Relaxed structures: Fm-3m BaSe(100) on Fm-3m Mg2Sn(110)

6 cells of BaSe(100) on 4 of Mg2Sn(110), with [001] along [001]; the film is strained by +1.9% and −3.9% in the plane and +0.6% along its normal. The learned potential PET-MAD placed the film on the substrate, for up to three pairs of terminations. DFT then relaxed up to 6 Å on each side of the interface, with the rest of the substrate held and the rest of the film rigid, and the same atoms of each slab alone.

The interface (36 Ba, 80 Mg, 36 Se and 40 Sn atoms), relaxed in r2SCAN+rVV10:
192
Lattice="0 6.7374 0 -19.0563 0 0 0 0 56" pbc="T T F"
Sn -16.672 3.37 7.357
Sn -11.908 3.37 7.357
Sn -7.144 3.37 7.357
Sn -2.38 3.37 7.357
Mg -19.053 1.825 7.642
Mg -14.29 1.825 7.642
Mg -9.525 1.825 7.642
Mg -4.761 1.825 7.642
Mg -19.053 4.908 7.643
Mg -14.289 4.908 7.643
Mg -9.525 4.908 7.643
Mg -4.761 4.908 7.643
Mg -16.674 1.732 9.825
Mg -11.91 1.732 9.825
Mg -7.146 1.732 9.825
Mg -2.381 1.732 9.825
Mg -16.672 5.004 9.822
Mg -11.908 5.004 9.822
Mg -7.143 5.004 9.822
Mg -2.379 5.004 9.822
Sn -14.294 0 9.852
Sn -9.53 0 9.852
Sn -4.766 0 9.852
Sn -0.001 0 9.852
Mg -14.292 1.684 12.248
Mg -9.528 1.684 12.248
Mg -4.764 1.684 12.248
Mg 0 1.684 12.248
Sn -16.674 3.369 12.248
Sn -11.91 3.369 12.248
Sn -7.146 3.369 12.248
Sn -2.382 3.369 12.248
Mg -14.292 5.053 12.248
Mg -9.528 5.053 12.248
Mg -4.764 5.053 12.248
Mg 0 5.053 12.248
Sn -14.292 0 14.63
Sn -9.528 0 14.63
Sn -4.764 0 14.63
Sn 0 0 14.63
Mg -16.674 1.684 14.63
Mg -11.91 1.684 14.63
Mg -7.146 1.684 14.63
Mg -2.382 1.684 14.63
Mg -16.674 5.053 14.63
Mg -11.91 5.053 14.63
Mg -7.146 5.053 14.63
Mg -2.382 5.053 14.63
Mg -14.292 1.684 17.012
Mg -9.528 1.684 17.012
Mg -4.764 1.684 17.012
Mg 0 1.684 17.012
Sn -16.674 3.369 17.012
Sn -11.91 3.369 17.012
Sn -7.146 3.369 17.012
Sn -2.382 3.369 17.012
Mg -14.292 5.053 17.012
Mg -9.528 5.053 17.012
Mg -4.764 5.053 17.012
Mg 0 5.053 17.012
Sn -14.292 0 19.394
Sn -9.528 0 19.394
Sn -4.764 0 19.394
Sn 0 0 19.394
Mg -16.674 1.684 19.394
Mg -11.91 1.684 19.394
Mg -7.146 1.684 19.394
Mg -2.382 1.684 19.394
Mg -16.674 5.053 19.394
Mg -11.91 5.053 19.394
Mg -7.146 5.053 19.394
Mg -2.382 5.053 19.394
Mg -14.292 1.684 21.776
Mg -9.528 1.684 21.776
Mg -4.764 1.684 21.776
Mg 0 1.684 21.776
Sn -16.674 3.369 21.776
Sn -11.91 3.369 21.776
Sn -7.146 3.369 21.776
Sn -2.382 3.369 21.776
Mg -14.292 5.053 21.776
Mg -9.528 5.053 21.776
Mg -4.764 5.053 21.776
Mg 0 5.053 21.776
Sn -14.292 0 24.158
Sn -9.528 0 24.158
Sn -4.764 0 24.158
Sn 0 0 24.158
Mg -16.674 1.684 24.158
Mg -11.91 1.684 24.158
Mg -7.146 1.684 24.158
Mg -2.382 1.684 24.158
Mg -16.674 5.053 24.158
Mg -11.91 5.053 24.158
Mg -7.146 5.053 24.158
Mg -2.382 5.053 24.158
Mg -14.292 1.673 26.494
Mg -9.479 1.672 26.536
Mg -0.056 1.672 26.537
Mg -19.007 5.061 26.534
Mg -9.583 5.062 26.534
Mg -4.766 5.061 26.493
Mg -4.767 1.673 26.599
Sn -7.146 3.347 26.623
Sn -2.388 3.346 26.623
Sn -16.673 3.386 26.624
Sn -11.914 3.387 26.623
Mg -14.293 5.062 26.6
Mg -16.625 1.224 28.367
Mg -11.965 1.236 28.382
Mg -7.097 5.5 28.376
Mg -2.437 5.497 28.379
Sn -9.531 6.735 28.903
Sn -0.003 6.731 28.902
Sn -4.766 0.162 29.016
Sn -14.294 6.571 29.021
Mg -7.31 1.762 29.281
Mg -2.222 1.761 29.28
Mg -16.837 4.964 29.28
Mg -11.75 4.968 29.279
Ba -17.416 1.496 32.01
Ba -11.162 1.5 32.02
Se -7.89 1.943 31.965
Se -1.634 1.941 31.964
Se -17.418 4.769 31.959
Se -11.163 4.773 31.961
Ba -7.89 5.215 32.017
Ba -1.633 5.213 32.018
Ba -4.762 1.705 32.266
Ba -14.291 5.006 32.266
Se -14.289 1.731 32.41
Se -4.761 4.98 32.406
Se -17.497 1.585 35.368
Se -11.083 1.587 35.372
Ba -7.933 1.735 35.381
Ba -1.59 1.735 35.379
Ba -17.461 4.967 35.379
Ba -11.119 4.969 35.38
Se -7.969 5.118 35.37
Se -1.555 5.117 35.371
Ba -14.291 1.645 35.499
Se -4.762 1.669 35.514
Se -14.29 5.036 35.514
Ba -4.762 5.058 35.498
Ba -17.466 1.667 38.744
Se -14.29 1.667 38.744
Ba -11.114 1.667 38.744
Se -7.938 1.667 38.744
Ba -4.762 1.667 38.744
Se -1.585 1.667 38.744
Se -17.466 5.035 38.744
Ba -14.29 5.035 38.744
Se -11.114 5.035 38.744
Ba -7.938 5.035 38.744
Se -4.762 5.035 38.744
Ba -1.585 5.035 38.744
Se -17.466 1.667 42.069
Ba -14.29 1.667 42.069
Se -11.114 1.667 42.069
Ba -7.938 1.667 42.069
Se -4.762 1.667 42.069
Ba -1.585 1.667 42.069
Ba -17.466 5.035 42.069
Se -14.29 5.035 42.069
Ba -11.114 5.035 42.069
Se -7.938 5.035 42.069
Ba -4.762 5.035 42.069
Se -1.585 5.035 42.069
Ba -17.465 1.672 45.397
Se -14.286 1.668 45.394
Ba -11.113 1.672 45.397
Se -7.934 1.668 45.394
Ba -4.76 1.672 45.397
Se -1.582 1.668 45.394
Se -17.462 5.036 45.394
Ba -14.289 5.041 45.397
Se -11.11 5.036 45.394
Ba -7.936 5.041 45.397
Se -4.758 5.036 45.394
Ba -1.584 5.041 45.397
Ba -14.287 1.669 48.645
Ba -7.935 1.669 48.645
Ba -1.583 1.669 48.645
Ba -17.463 5.038 48.645
Ba -11.111 5.038 48.645
Ba -4.759 5.038 48.645
Se -17.462 1.669 48.665
Se -11.11 1.669 48.665
Se -4.757 1.669 48.665
Se -14.286 5.037 48.665
Se -7.933 5.037 48.665
Se -1.581 5.037 48.665

The strained slab of Fm-3m BaSe(100) alone (36 Ba and 36 Se atoms), relaxed in r2SCAN+rVV10:
72
Lattice="0 6.7374 0 -19.0563 0 0 0 0 30.24" pbc="T T F"
Ba -17.464 1.662 6.883
Se -14.286 1.663 6.863
Ba -11.112 1.662 6.883
Se -7.934 1.663 6.863
Ba -4.76 1.662 6.883
Se -1.582 1.663 6.863
Se -17.462 5.032 6.863
Ba -14.288 5.031 6.883
Se -11.11 5.032 6.863
Ba -7.936 5.031 6.883
Se -4.758 5.032 6.863
Ba -1.584 5.031 6.883
Se -17.465 1.662 10.133
Ba -14.29 1.662 10.128
Se -11.112 1.662 10.133
Ba -7.938 1.662 10.128
Se -4.76 1.662 10.133
Ba -1.585 1.662 10.128
Ba -17.466 5.031 10.128
Se -14.288 5.031 10.133
Ba -11.114 5.031 10.128
Se -7.936 5.031 10.133
Ba -4.761 5.031 10.128
Se -1.584 5.031 10.133
Ba -17.466 1.66 13.457
Se -14.29 1.66 13.457
Ba -11.114 1.66 13.457
Se -7.938 1.66 13.457
Ba -4.762 1.66 13.457
Se -1.586 1.66 13.457
Se -17.466 5.029 13.457
Ba -14.29 5.029 13.457
Se -11.114 5.029 13.457
Ba -7.938 5.029 13.457
Se -4.762 5.029 13.457
Ba -1.586 5.029 13.457
Se -17.466 1.66 16.782
Ba -14.29 1.66 16.782
Se -11.114 1.66 16.782
Ba -7.938 1.66 16.782
Se -4.762 1.66 16.782
Ba -1.586 1.66 16.782
Ba -17.466 5.029 16.782
Se -14.29 5.029 16.782
Ba -11.114 5.029 16.782
Se -7.938 5.029 16.782
Ba -4.762 5.029 16.782
Se -1.586 5.029 16.782
Ba -17.465 1.665 20.11
Se -14.286 1.661 20.106
Ba -11.113 1.665 20.11
Se -7.934 1.661 20.106
Ba -4.761 1.665 20.11
Se -1.582 1.661 20.106
Se -17.462 5.03 20.106
Ba -14.289 5.034 20.11
Se -11.11 5.03 20.106
Ba -7.936 5.034 20.11
Se -4.758 5.03 20.106
Ba -1.584 5.034 20.11
Se -17.462 1.662 23.377
Ba -14.287 1.662 23.357
Se -11.11 1.662 23.377
Ba -7.935 1.662 23.357
Se -4.758 1.662 23.377
Ba -1.583 1.662 23.357
Ba -17.463 5.031 23.357
Se -14.286 5.031 23.377
Ba -11.111 5.031 23.357
Se -7.934 5.031 23.377
Ba -4.759 5.031 23.357
Se -1.581 5.031 23.377
